Relaxed structures from a DFT study of interstitial C next to interstitial H in SiC (P63mc); 4H polytype, on the C site with 4 Si at 1.88 to 1.90 Å

They can include metastable forms, forms that only their symmetry keeps from distorting, and reference structures, such as a clean host or a free molecule. Many lattices were held, and may come from another functional. Learned potentials proposed many of the starting structures, and made any amorphous part.

A supercell with the defect (81 C, 1 H and 80 Si atoms, charge -1), relaxed in r2SCAN:
162
Lattice="-6.1558 10.6622 0 7.6948 -2.6655 -10.0772 -12.3116 -5.3311 0" pbc="T T T"
Si -4.619 -7.96 -10.076
Si -7.668 -2.681 -10.071
Si -6.027 -0.011 -10.06
Si -3.139 5.332 -10.076
Si -8.906 -0.11 -9.956
C -6.152 -5.324 -8.186
C -3.079 -5.33 -8.195
C -7.676 -2.674 -8.177
C -4.61 -2.663 -8.19
C -1.536 -2.663 -8.191
C 1.538 -2.663 -8.191
C 4.613 -2.667 -8.194
C -6.118 -0.013 -8.166
C -3.062 0 -8.189
C 0.009 0.004 -8.192
C 3.083 0.002 -8.189
C -10.785 2.664 -8.184
C -7.695 2.661 -8.19
C -4.617 2.663 -8.185
C -1.542 2.665 -8.193
C 1.544 2.665 -8.192
C -6.162 5.329 -8.188
C -3.09 5.329 -8.184
C -0.003 5.323 -8.199
C -9.169 -0.049 -8.114
Si -4.62 -6.225 -7.564
Si -6.146 -3.561 -7.551
Si -3.082 -3.561 -7.57
Si 0 -3.555 -7.561
Si -1.53 -0.885 -7.56
Si 1.544 -0.887 -7.557
Si 4.621 -0.89 -7.562
Si -9.235 1.766 -7.586
Si -6.154 1.771 -7.556
Si -3.076 1.776 -7.556
Si 0.001 1.783 -7.566
Si 3.085 1.776 -7.556
Si -7.702 4.439 -7.562
Si -4.625 4.441 -7.552
Si -1.543 4.442 -7.557
Si 1.55 4.438 -7.57
Si -3.081 7.11 -7.559
Si -0.002 7.106 -7.575
Si -7.647 -0.915 -7.505
Si -4.591 -0.894 -7.542
C -7.698 -6.222 -5.664
C -9.236 -3.555 -5.659
C -6.16 -3.56 -5.659
C -3.102 -3.567 -5.692
C -10.772 -0.883 -5.673
C -4.606 -0.892 -5.65
C -1.539 -0.887 -5.673
C 1.536 -0.887 -5.663
C -12.315 1.773 -5.674
C -9.232 1.775 -5.675
C -6.155 1.774 -5.659
C -3.079 1.777 -5.66
C -0.004 1.79 -5.678
C -10.777 4.437 -5.666
C -7.699 4.443 -5.663
C -4.623 4.443 -5.657
C -1.546 4.447 -5.663
C -6.165 7.107 -5.669
C -3.088 7.113 -5.659
C -7.673 -0.9 -5.627
Si -1.572 -2.68 -5.084
Si -0.001 0.016 -5.051
Si -10.772 2.658 -5.051
Si -6.158 -5.338 -5.038
Si -7.694 -2.676 -5.023
Si -4.624 -2.672 -5.038
Si -9.227 0.001 -5.045
Si -6.143 -0.001 -5.022
Si -3.07 0 -5.029
Si 3.074 -0.005 -5.029
Si -7.698 2.664 -5.044
Si -4.618 2.666 -5.035
Si -1.541 2.672 -5.038
Si 1.537 2.675 -5.046
Si -9.243 5.327 -5.045
Si -6.161 5.334 -5.035
Si -3.083 5.337 -5.034
Si 0.001 5.334 -5.045
Si -4.63 8 -5.023
Si -1.537 7.992 -5.044
C -10.777 -2.651 -3.166
C -4.644 -2.672 -3.155
C -12.308 0.003 -3.156
C -9.229 0.004 -3.154
C -0.008 0.03 -3.184
C -13.843 2.659 -3.161
C -10.768 2.66 -3.16
C -7.692 2.668 -3.154
C -1.544 2.678 -3.154
C -9.247 5.324 -3.155
C -7.78 7.965 -3.238
C -9.239 -5.339 -3.137
C -7.706 -2.673 -3.141
C -6.152 0.002 -3.139
C -3.078 0.002 -3.141
C -4.617 2.67 -3.147
C -12.319 5.325 -3.148
C -6.161 5.337 -3.143
C -3.082 5.343 -3.147
C -4.662 8.008 -3.126
Si -6.309 8.902 -2.607
Si -10.778 -4.422 -2.517
Si -7.701 -4.449 -2.506
Si -12.313 -1.771 -2.521
Si -9.239 -1.772 -2.519
Si -6.171 -1.78 -2.514
Si -3.111 -1.783 -2.523
Si -13.844 0.89 -2.519
Si -10.768 0.888 -2.523
Si -7.691 0.893 -2.519
Si -4.613 0.893 -2.509
Si -1.539 0.903 -2.5
Si -15.375 3.536 -2.497
Si -12.301 3.547 -2.52
Si -9.232 3.55 -2.524
Si -6.155 3.561 -2.517
Si -3.077 3.565 -2.517
Si -10.783 6.217 -2.518
Si -7.713 6.222 -2.53
Si -4.623 6.237 -2.505
H -4.751 9.558 -1.339
C -6.714 9.045 -0.852
C -10.755 -4.336 -0.64
C -12.31 -1.754 -0.627
C -6.195 -1.77 -0.622
C -9.228 -1.745 -0.625
C -13.822 0.885 -0.621
C -10.758 0.893 -0.626
C -7.685 0.905 -0.625
C -4.62 0.901 -0.62
C -1.562 0.97 -0.615
C -15.161 3.539 -0.606
C -12.228 3.554 -0.625
C -9.209 3.55 -0.629
C -6.144 3.571 -0.624
C -3.077 3.569 -0.623
C -13.846 6.225 -0.616
C -10.78 6.219 -0.623
C -7.713 6.205 -0.63
C -4.58 6.196 -0.609
C -9.355 8.882 -0.63
C -5.294 9.146 -0.492
Si -7.714 -2.662 -0.001
Si -13.856 -2.633 0.001
Si -10.766 -2.623 -0.011
Si -12.296 0.003 -0.002
Si -9.218 0.014 -0.003
Si -6.155 0.006 -0.003
Si -3.072 0.008 -0.012
Si -10.728 2.664 -0.002
Si -7.674 2.677 -0.003
Si -4.611 2.676 -0.001
Si -15.399 5.33 -0.001
Si -12.309 5.329 0
Si -9.24 5.322 -0.005
Si -6.152 5.353 0
Si -7.84 7.982 -0.013
